Relaxed structures: P-6m2 WC(10-10) on Immm LiC(101)

10 cells of WC(10-10) on 5 of LiC(101), with [1-213] along [1-3-1]; the film is strained by −2.6% and −3.6% in the plane and +1.8% along its normal. The learned potential PET-MAD placed the film on the substrate, for up to three pairs of terminations. DFT then relaxed up to 6 Å on each side of the interface, with the rest of the substrate held and the rest of the film rigid, and the same atoms of each slab alone.

The interface (120 C, 70 Li and 50 W atoms), relaxed in r2SCAN+rVV10:
240
Lattice="1.7596 7.7014 0 -9.1502 3.8507 0 0 0 46.08" pbc="T T F"
Li -3.536 2.652 6.863
Li 0.476 2.652 6.863
Li -4.662 6.503 6.863
Li -0.65 6.503 6.863
Li -5.788 10.354 6.863
C -1.488 1.899 7.385
C -7.377 4.753 7.387
C -3.365 4.753 7.387
C 0.647 4.753 7.387
C -6.626 5.75 7.385
C -2.614 5.75 7.385
C -4.492 8.604 7.387
C -0.48 8.604 7.387
C -7.752 9.601 7.385
C -3.74 9.601 7.385
Li -0.165 0.128 8.099
Li -5.303 3.979 8.099
Li -1.291 3.979 8.099
Li -6.429 7.83 8.099
Li -2.417 7.83 8.099
Li -2.008 1.503 9.648
Li -7.147 5.354 9.648
Li -3.135 5.354 9.648
Li 0.877 5.354 9.648
Li -4.261 9.205 9.648
C 0.087 0.717 10.373
C -5.802 3.572 10.373
C -1.79 3.572 10.373
C -5.051 4.568 10.373
C -1.039 4.568 10.373
C -6.928 7.423 10.373
C -2.916 7.423 10.373
C 1.096 7.423 10.373
C -6.178 8.419 10.373
C -2.166 8.419 10.373
Li -3.701 2.777 11.082
Li 0.311 2.777 11.082
Li -4.828 6.628 11.082
Li -0.816 6.628 11.082
Li -5.954 10.478 11.082
Li -0.411 0.308 12.623
Li -5.549 4.159 12.623
Li -1.537 4.159 12.623
Li -6.675 8.009 12.623
Li -2.663 8.009 12.623
C -4.202 2.367 13.334
C -0.19 2.367 13.334
C -7.463 3.369 13.334
C -3.451 3.369 13.334
C 0.561 3.368 13.334
C -5.328 6.217 13.334
C -1.316 6.217 13.334
C -4.577 7.219 13.334
C -0.565 7.219 13.334
C -6.454 10.068 13.334
Li -2.104 1.577 14.045
Li -7.242 5.427 14.045
Li -3.23 5.427 14.045
Li 0.782 5.427 14.045
Li -4.356 9.278 14.045
Li -3.95 2.96 15.596
Li 0.062 2.96 15.596
Li -5.076 6.811 15.596
Li -1.064 6.811 15.596
Li -6.202 10.662 15.596
C -2.603 1.168 16.307
C -1.852 2.17 16.307
C -7.741 5.019 16.307
C -3.729 5.019 16.307
C 0.283 5.019 16.307
C -6.99 6.021 16.307
C -2.978 6.021 16.307
C 1.034 6.021 16.307
C -4.855 8.87 16.307
C -4.105 9.872 16.307
Li -0.505 0.378 17.018
Li -5.643 4.229 17.018
Li -1.631 4.229 17.018
Li -6.769 8.08 17.018
Li -2.757 8.08 17.018
Li -2.351 1.762 18.569
Li -7.489 5.613 18.569
Li -3.477 5.613 18.569
Li 0.534 5.613 18.569
Li -4.604 9.463 18.569
C -0.253 0.972 19.279
C -6.142 3.821 19.279
C -2.13 3.821 19.279
C -5.391 4.823 19.279
C -1.379 4.823 19.279
C -7.268 7.672 19.279
C -3.256 7.672 19.279
C 0.756 7.672 19.279
C -6.518 8.673 19.279
C -2.506 8.673 19.279
Li -4.044 3.031 19.99
Li -0.032 3.031 19.99
Li -5.17 6.881 19.99
Li -1.158 6.881 19.99
Li -6.296 10.732 19.99
Li -0.75 0.564 21.553
Li -5.889 4.414 21.554
Li -1.877 4.413 21.553
Li -7.014 8.264 21.554
Li -3.001 8.264 21.553
C -4.539 2.622 22.259
C -0.529 2.623 22.259
C -7.801 3.622 22.261
C -3.791 3.623 22.262
C 0.222 3.622 22.261
C -5.664 6.471 22.258
C -1.649 6.469 22.259
C -4.912 7.47 22.256
C -0.9 7.469 22.257
C -6.79 10.322 22.261
Li -2.442 1.829 22.976
Li -7.58 5.683 22.977
Li -3.562 5.68 22.981
Li 0.45 5.678 22.983
Li -4.691 9.528 22.979
Li -0.272 3.212 24.548
Li -5.399 7.05 24.536
Li -1.389 7.052 24.537
Li -6.537 10.911 24.544
Li -4.287 3.214 24.551
C -2.935 1.421 25.23
C -2.193 2.429 25.249
C -8.095 5.282 25.25
C -7.328 6.271 25.237
C -3.306 6.259 25.239
C -5.175 9.111 25.24
C -4.081 5.277 25.266
C -0.047 5.266 25.269
C 0.706 6.265 25.254
C -4.439 10.123 25.251
Li -0.881 0.651 25.894
Li -6.047 4.506 25.877
Li -2.008 4.5 25.893
Li -7.095 8.336 25.878
Li -3.084 8.34 25.884
C -1.61 1.523 28.317
C -5.451 2.305 28.325
C -3.094 3.854 28.305
C -6.92 4.61 28.303
C -0.751 5.381 28.325
C -8.42 6.939 28.334
C -2.233 7.704 28.293
C -6.071 8.461 28.294
C -7.535 10.79 28.309
C -4.583 6.162 28.351
W -3.541 1.923 28.989
W -1.187 3.462 28.993
W -5.019 4.232 28.992
W -8.852 5.002 28.991
W -2.657 5.773 29
W -6.499 6.543 28.996
W -0.308 7.315 28.985
W -4.138 8.083 28.992
W -7.968 8.853 28.995
W -5.622 10.396 28.985
C -0.442 2.307 30.709
C -4.276 3.076 30.708
C -8.114 3.845 30.705
C -1.923 4.619 30.714
C -5.759 5.39 30.712
C 0.436 6.159 30.706
C -3.399 6.929 30.711
C -7.236 7.699 30.713
C -1.044 8.467 30.704
C -4.881 9.239 30.704
W -0.883 0.383 31.568
W -2.361 2.693 31.573
W -6.197 3.464 31.57
W -0.004 4.232 31.574
W -3.84 5.003 31.576
W -7.676 5.773 31.576
W -1.482 6.543 31.573
W -5.319 7.313 31.574
W -2.959 8.854 31.57
W -6.796 9.624 31.572
C -1.622 1.537 33.267
C -5.458 2.307 33.267
C -3.1 3.848 33.267
C -6.936 4.618 33.267
C -0.742 5.388 33.267
C -4.578 6.158 33.267
C -8.414 6.928 33.267
C -2.22 7.698 33.267
C -6.056 8.468 33.267
C -7.534 10.779 33.267
W -3.542 1.923 34.136
W -1.184 3.463 34.136
W -5.02 4.234 34.136
W -8.856 5.004 34.136
W -2.662 5.774 34.136
W -6.498 6.544 34.136
W -0.304 7.314 34.136
W -4.14 8.084 34.136
W -7.976 8.854 34.136
W -5.619 10.395 34.136
C -0.446 2.307 35.833
C -4.282 3.077 35.833
C -8.118 3.847 35.833
C -1.924 4.617 35.833
C -5.76 5.388 35.833
C 0.434 6.158 35.833
C -3.402 6.928 35.833
C -7.238 7.698 35.833
C -1.044 8.468 35.833
C -4.88 9.238 35.833
W -0.886 0.383 36.709
W -2.364 2.693 36.709
W -6.2 3.464 36.709
W -0.006 4.234 36.709
W -3.842 5.004 36.709
W -7.678 5.774 36.709
W -1.484 6.544 36.709
W -5.321 7.314 36.709
W -2.963 8.854 36.709
W -6.799 9.625 36.709
C -1.627 1.535 38.41
C -5.463 2.305 38.41
C -3.105 3.846 38.41
C -6.941 4.616 38.41
C -0.747 5.386 38.41
C -4.583 6.156 38.41
C -8.419 6.926 38.41
C -2.225 7.696 38.41
C -6.061 8.466 38.41
C -7.54 10.777 38.41
W -3.544 1.922 39.201
W -1.186 3.462 39.201
W -5.022 4.232 39.201
W -8.858 5.003 39.201
W -2.664 5.773 39.201
W -6.5 6.543 39.201
W -0.306 7.313 39.201
W -4.142 8.083 39.201
W -7.978 8.853 39.201
W -5.62 10.394 39.201

The strained slab of P-6m2 WC(10-10) alone (50 C and 50 W atoms), relaxed in r2SCAN+rVV10:
100
Lattice="1.7596 7.7014 0 -9.1502 3.8507 0 0 0 24" pbc="T T F"
C -1.623 1.537 6.553
C -5.459 2.307 6.553
C -3.101 3.847 6.553
C -6.937 4.617 6.553
C -0.743 5.388 6.553
C -4.579 6.158 6.553
C -8.415 6.928 6.553
C -2.222 7.698 6.553
C -6.058 8.468 6.553
C -7.535 10.778 6.553
W -3.541 1.922 7.223
W -1.183 3.462 7.223
W -5.019 4.232 7.223
W -8.855 5.003 7.223
W -2.662 5.773 7.223
W -6.498 6.543 7.223
W -0.304 7.313 7.223
W -4.14 8.083 7.223
W -7.976 8.853 7.223
W -5.618 10.393 7.223
C -0.445 2.307 8.937
C -4.281 3.077 8.937
C -8.117 3.847 8.937
C -1.923 4.617 8.937
C -5.759 5.387 8.937
C 0.435 6.157 8.937
C -3.401 6.927 8.937
C -7.237 7.698 8.937
C -1.043 8.468 8.937
C -4.879 9.238 8.937
W -0.884 0.382 9.803
W -2.363 2.692 9.803
W -6.199 3.462 9.803
W -0.005 4.232 9.803
W -3.841 5.002 9.803
W -7.677 5.773 9.803
W -1.483 6.543 9.803
W -5.319 7.313 9.803
W -2.961 8.853 9.803
W -6.797 9.623 9.803
C -1.623 1.537 11.496
C -5.459 2.307 11.496
C -3.101 3.847 11.496
C -6.937 4.617 11.496
C -0.743 5.387 11.496
C -4.579 6.157 11.496
C -8.415 6.928 11.496
C -2.221 7.698 11.496
C -6.057 8.468 11.496
C -7.535 10.778 11.496
W -3.543 1.923 12.365
W -1.185 3.463 12.365
W -5.021 4.233 12.365
W -8.857 5.003 12.365
W -2.663 5.773 12.365
W -6.499 6.543 12.365
W -0.306 7.313 12.365
W -4.141 8.083 12.365
W -7.978 8.854 12.365
W -5.62 10.394 12.365
C -0.447 2.306 14.062
C -4.283 3.076 14.062
C -8.119 3.847 14.062
C -1.925 4.617 14.062
C -5.761 5.387 14.062
C 0.433 6.157 14.062
C -3.403 6.927 14.062
C -7.239 7.697 14.062
C -1.045 8.467 14.062
C -4.881 9.238 14.062
W -0.887 0.382 14.938
W -2.365 2.693 14.938
W -6.201 3.463 14.938
W -0.007 4.233 14.938
W -3.844 5.003 14.938
W -7.68 5.773 14.938
W -1.486 6.543 14.938
W -5.322 7.314 14.938
W -2.964 8.854 14.938
W -6.8 9.624 14.938
C -1.628 1.535 16.639
C -5.464 2.305 16.639
C -3.106 3.845 16.639
C -6.942 4.615 16.639
C -0.748 5.385 16.639
C -4.584 6.155 16.639
C -8.42 6.926 16.639
C -2.227 7.696 16.639
C -6.063 8.466 16.639
C -7.541 10.776 16.639
W -3.545 1.922 17.43
W -1.187 3.462 17.43
W -5.023 4.232 17.43
W -8.859 5.002 17.43
W -2.665 5.772 17.43
W -6.501 6.542 17.43
W -0.307 7.312 17.43
W -4.143 8.083 17.43
W -7.979 8.853 17.43
W -5.621 10.393 17.43
